Relaxed structures: Pm-3m LaZn(110) on P-4m2 InGaSb2(100) [zincblende (110)]

3 cells of LaZn(110) on 2 of InGaSb2(100), with [1-11] along [001]; the film is strained by −1.3% and −2.9% in the plane and +2.4% along its normal. The learned potential PET-MAD placed the film on the substrate, for up to three pairs of terminations. DFT then relaxed up to 6 Å on each side of the interface, with the rest of the substrate held and the rest of the film rigid, and the same atoms of each slab alone.

The interface (10 Ga, 10 In, 15 La, 20 Sb and 15 Zn atoms), relaxed in r2SCAN+rVV10:
70
Lattice="0 6.3882 0 -8.8893 0 0 0 0 48" pbc="T T F"
Sb -4.447 1.559 7.229
Sb -0.003 1.559 7.229
Ga -6.67 2.757 8.089
Ga -2.225 2.757 8.089
In -8.887 0.079 9.661
In -4.442 0.079 9.661
Sb -6.668 4.736 9.822
Sb -2.223 4.736 9.822
Sb -4.445 1.708 11.989
Sb 0 1.708 11.989
Ga -6.667 3.194 11.989
Ga -2.222 3.194 11.989
In -4.445 0 14.211
In 0 0 14.211
Sb -6.667 4.681 14.211
Sb -2.222 4.681 14.211
Sb -4.445 1.708 16.434
Sb 0 1.708 16.434
Ga -6.667 3.194 16.434
Ga -2.222 3.194 16.434
In -4.445 0 18.656
In 0 0 18.656
Sb -6.667 4.681 18.656
Sb -2.222 4.681 18.656
Sb -4.445 1.708 20.878
Sb 0 1.708 20.878
Ga -6.667 3.194 20.878
Ga -2.222 3.194 20.878
Sb -2.166 4.757 22.982
Sb -6.682 4.671 23.132
In -4.455 6.355 23.103
In -8.837 0.075 23.164
Ga -2.283 3.2 25.082
Sb -4.457 1.703 25.312
Sb -0.013 1.748 25.449
Ga -6.648 3.209 25.378
Sb -2.38 4.839 27.15
In -8.878 6.253 27.659
Sb -6.6 4.349 27.827
In -3.714 0.956 27.924
La -0.626 2.921 29.098
La -6.588 0.534 29.946
La -3.933 4.468 29.908
Zn -0.946 6.26 30.258
Zn -3.308 1.405 30.452
Zn -6.803 3.625 30.515
Zn -8.654 1.608 32.178
Zn -2.184 3.06 32.261
Zn -5.42 5.387 32.592
La -5.414 2.199 32.847
La -8.426 4.694 32.772
La -2.403 6.355 32.887
La -6.828 0.222 35.419
Zn -3.865 1.286 35.419
La -0.902 2.351 35.419
Zn -6.828 3.416 35.419
La -3.865 4.48 35.419
Zn -0.902 5.545 35.419
La -2.369 0.226 37.999
La -5.332 2.355 37.999
La -8.295 4.485 37.999
Zn -8.294 1.299 38.26
Zn -2.368 3.428 38.26
Zn -5.331 5.557 38.26
Zn -3.857 1.29 40.574
Zn -6.82 3.419 40.574
Zn -0.894 5.549 40.574
La -6.824 0.228 40.809
La -0.897 2.357 40.809
La -3.861 4.487 40.809

The strained slab of Pm-3m LaZn(110) alone (15 La and 15 Zn atoms), relaxed in r2SCAN+rVV10:
30
Lattice="0 6.3882 0 -8.8893 0 0 0 0 24" pbc="T T F"
La -6.789 0.253 6.599
La -0.863 2.378 6.602
La -3.827 4.519 6.605
Zn -3.832 1.325 6.886
Zn -6.789 3.446 6.88
Zn -0.86 5.572 6.883
Zn -8.266 1.317 9.128
Zn -2.343 3.451 9.127
Zn -5.309 5.591 9.13
La -2.345 0.257 9.41
La -5.309 2.394 9.414
La -8.271 4.512 9.412
La -6.798 0.246 11.994
Zn -3.835 1.311 11.994
La -0.872 2.375 11.994
Zn -6.798 3.44 11.994
La -3.835 4.505 11.994
Zn -0.872 5.569 11.994
La -2.339 0.25 14.573
La -5.302 2.38 14.573
La -8.265 4.509 14.573
Zn -8.264 1.323 14.835
Zn -2.338 3.452 14.835
Zn -5.301 5.582 14.835
Zn -3.827 1.314 17.149
Zn -6.79 3.444 17.149
Zn -0.864 5.573 17.149
La -6.794 0.253 17.384
La -0.868 2.382 17.384
La -3.831 4.511 17.384

The interface (10 Ga, 10 In, 15 La, 20 Sb and 15 Zn atoms), relaxed in r2SCAN+rVV10:
70
Lattice="0 6.3882 0 -8.8893 0 0 0 0 48" pbc="T T F"
Sb -6.674 4.46 7.328
Sb -2.229 4.46 7.328
In -4.452 5.939 8.078
In -0.007 5.939 8.078
Ga -6.662 3.246 9.71
Ga -2.217 3.246 9.71
Sb -8.886 1.752 9.77
Sb -4.441 1.752 9.77
In -4.445 0 11.987
In 0 0 11.987
Sb -6.667 4.681 11.987
Sb -2.222 4.681 11.987
Sb -4.445 1.708 14.21
Sb 0 1.708 14.21
Ga -6.667 3.194 14.21
Ga -2.222 3.194 14.21
In -4.445 0 16.432
In 0 0 16.432
Sb -6.667 4.681 16.432
Sb -2.222 4.681 16.432
Sb -4.445 1.708 18.654
Sb 0 1.708 18.654
Ga -6.667 3.194 18.654
Ga -2.222 3.194 18.654
In -4.445 0 20.877
In 0 0 20.877
Sb -6.667 4.681 20.877
Sb -2.222 4.681 20.877
Sb -4.454 1.694 23.108
Sb -0.026 1.717 23.116
Ga -6.681 3.181 23.099
Ga -2.248 3.198 23.081
In -0.038 0.019 25.345
Sb -2.199 4.611 25.333
Sb -6.715 4.689 25.313
In -4.435 6.319 25.293
Sb -4.532 1.81 27.427
Ga -2.277 3.239 27.684
Ga -6.588 3.592 27.737
Sb -0.244 1.337 27.847
La -3.187 5.965 29.363
La -0.163 4.115 29.746
La -6.421 1.356 29.956
Zn -3.44 2.827 30.113
Zn -5.98 4.536 30.131
Zn -0.549 0.825 30.458
Zn -4.319 0.744 32.282
Zn -1.75 5.501 32.319
Zn -7.528 3.089 32.363
La -1.652 2.254 32.737
La -4.544 4.024 32.683
La -7.445 6.28 32.707
Zn -0.188 0.899 35.307
La -6.114 1.964 35.307
Zn -3.151 3.029 35.307
La -0.188 4.093 35.307
Zn -6.114 5.158 35.307
La -3.151 6.223 35.307
La -1.655 1.968 37.887
La -4.618 4.098 37.887
La -7.581 6.227 37.887
Zn -4.617 0.912 38.148
Zn -7.58 3.041 38.148
Zn -1.654 5.17 38.148
Zn -0.179 0.903 40.462
Zn -3.142 3.032 40.462
Zn -6.106 5.162 40.462
La -6.109 1.97 40.697
La -0.183 4.1 40.697
La -3.146 6.229 40.697
